Relaxed structures: Cu(111) on VN(110) (rock salt structure)

The metal film is strained to fit the substrate, and the learned potential PET-MAD placed it. DFT then relaxed the substrate's upper half and the film's two nearest planes, with the rest of the film rigid.

The substrate's slab alone (30 N and 30 V atoms), relaxed in r2SCAN+rVV10:
60
Lattice="-5.788 4.0927 0 -2.894 -8.1855 0 0 0 26.7654" pbc="T T F"
N -7.23 -4.091 5.5
N -4.336 -4.091 5.5
N -7.23 0.001 5.5
N -4.336 0.001 5.5
N -1.442 0.001 5.5
V -4.337 -6.138 5.753
V -7.231 -2.045 5.753
V -4.337 -2.046 5.753
V -1.443 -2.046 5.753
V -4.337 2.047 5.753
V -8.674 -4.096 6.801
V -5.78 -4.096 6.801
V -2.886 -4.096 6.801
V -5.78 -0.003 6.801
V -2.886 -0.004 6.801
N -2.891 -6.143 6.971
N -5.785 -2.05 6.971
N -2.891 -2.05 6.971
N -5.785 2.043 6.971
N -2.891 2.043 6.971
V -4.341 -6.139 8.432
N -7.235 -4.093 8.432
N -4.341 -4.093 8.432
N -1.447 -4.093 8.432
V -7.235 -2.046 8.432
V -4.341 -2.046 8.432
V -1.447 -2.046 8.432
N -4.341 0 8.432
N -1.447 0 8.432
V -4.341 2.046 8.432
V -5.797 -4.245 9.792
V -2.898 -4.073 9.806
N -5.788 -2.047 9.844
V -5.771 0.147 9.806
V -2.892 0.109 9.803
V -5.793 3.983 9.811
N -2.921 -6.161 9.885
N -2.87 -2.013 9.89
N -2.9 2.029 9.933
N -5.782 2.06 9.933
N -7.226 -4.15 11.318
N -4.348 -4.081 11.294
N -7.234 -0.01 11.29
N -1.446 0.001 11.333
N -4.347 0.057 11.323
V -7.197 -2.086 11.389
V -4.389 -2.003 11.394
V -4.277 -6.119 11.549
V -1.508 -2.063 11.547
V -4.343 2.048 11.721
V -2.896 -4.091 12.523
V -5.773 -3.916 12.542
V -5.812 -0.169 12.536
V -2.901 -0.184 12.547
V -2.881 -7.984 12.552
N -5.747 -6.126 12.764
N -5.829 2.032 12.766
N -2.838 -6.061 12.857
N -2.951 -2.11 12.85
N -5.791 -2.044 12.875

The substrate's slab alone (30 N and 30 V atoms), relaxed in r2SCAN+rVV10:
60
Lattice="-5.788 4.0927 0 -2.894 -8.1855 0 0 0 26.7654" pbc="T T F"
N -7.23 -4.091 5.5
N -4.336 -4.091 5.5
N -7.23 0.001 5.5
N -4.336 0.001 5.5
N -1.442 0.001 5.5
V -4.337 -6.138 5.753
V -7.231 -2.045 5.753
V -4.337 -2.046 5.753
V -1.443 -2.046 5.753
V -4.337 2.047 5.753
V -8.674 -4.096 6.801
V -5.78 -4.096 6.801
V -2.886 -4.096 6.801
V -5.78 -0.003 6.801
V -2.886 -0.004 6.801
N -2.891 -6.143 6.971
N -5.785 -2.05 6.971
N -2.891 -2.05 6.971
N -5.785 2.043 6.971
N -2.891 2.043 6.971
V -4.341 -6.139 8.432
N -7.235 -4.093 8.432
N -4.341 -4.093 8.432
N -1.447 -4.093 8.432
V -7.235 -2.046 8.432
V -4.341 -2.046 8.432
V -1.447 -2.046 8.432
N -4.341 0 8.432
N -1.447 0 8.432
V -4.341 2.046 8.432
V -5.787 -4.1 9.809
V -2.893 -4.1 9.809
V -5.787 -0.007 9.809
V -2.893 -0.007 9.809
V -5.787 4.086 9.809
N -2.895 -6.144 9.898
N -5.789 -2.051 9.898
N -2.895 -2.051 9.898
N -5.789 2.041 9.898
N -2.895 2.041 9.898
N -7.237 -4.097 11.313
N -4.343 -4.097 11.313
N -1.449 -4.097 11.313
N -4.343 -0.004 11.313
N -1.449 -0.004 11.313
V -4.346 -6.143 11.512
V -7.24 -2.05 11.512
V -4.346 -2.05 11.512
V -1.452 -2.05 11.512
V -4.346 2.043 11.512
V -5.791 -4.096 12.535
V -2.897 -4.096 12.535
V -5.791 -0.003 12.535
V -2.897 -0.003 12.535
V -0.003 -0.003 12.535
N -2.898 -6.142 12.806
N -5.792 -2.049 12.806
N -2.898 -2.049 12.806
N -5.792 2.044 12.806
N -2.898 2.043 12.806

The strained film alone (48 Cu atoms), relaxed in r2SCAN+rVV10:
48
Lattice="-5.788 4.0927 0 -2.894 -8.1855 0 0 0 26.7654" pbc="T T F"
Cu -4.297 -5.885 14.967
Cu -2.126 -4.862 14.967
Cu -6.226 -4.521 14.967
Cu -4.056 -3.497 14.967
Cu -8.155 -3.156 14.967
Cu -1.885 -2.474 14.967
Cu -5.985 -2.133 14.967
Cu -3.814 -1.11 14.967
Cu -1.644 -0.087 14.967
Cu -5.744 0.254 14.967
Cu -3.573 1.278 14.967
Cu -5.503 2.642 14.967
Cu -3.742 -7.145 17.089
Cu -5.671 -5.78 17.089
Cu -3.501 -4.757 17.089
Cu -7.601 -4.416 17.089
Cu -1.33 -3.734 17.089
Cu -5.43 -3.393 17.089
Cu -3.26 -2.37 17.089
Cu -7.359 -2.029 17.089
Cu -1.089 -1.347 17.089
Cu -5.189 -1.006 17.089
Cu -3.018 0.018 17.089
Cu -4.948 1.382 17.089
Cu -2.946 -6.015 19.21
Cu -4.875 -4.651 19.21
Cu -2.704 -3.628 19.21
Cu -6.804 -3.287 19.21
Cu -4.634 -2.264 19.21
Cu -2.463 -1.24 19.21
Cu -6.563 -0.899 19.21
Cu -0.293 -0.217 19.21
Cu -4.393 0.124 19.21
Cu -2.222 1.147 19.21
Cu -6.322 1.488 19.21
Cu -4.151 2.511 19.21
Cu -4.312 -5.902 21.266
Cu -2.142 -4.878 21.266
Cu -6.242 -4.537 21.266
Cu -4.071 -3.514 21.266
Cu -8.171 -3.173 21.266
Cu -1.9 -2.491 21.266
Cu -6 -2.15 21.266
Cu -3.83 -1.127 21.266
Cu -1.659 -0.104 21.266
Cu -5.759 0.238 21.266
Cu -3.589 1.261 21.266
Cu -5.518 2.625 21.266
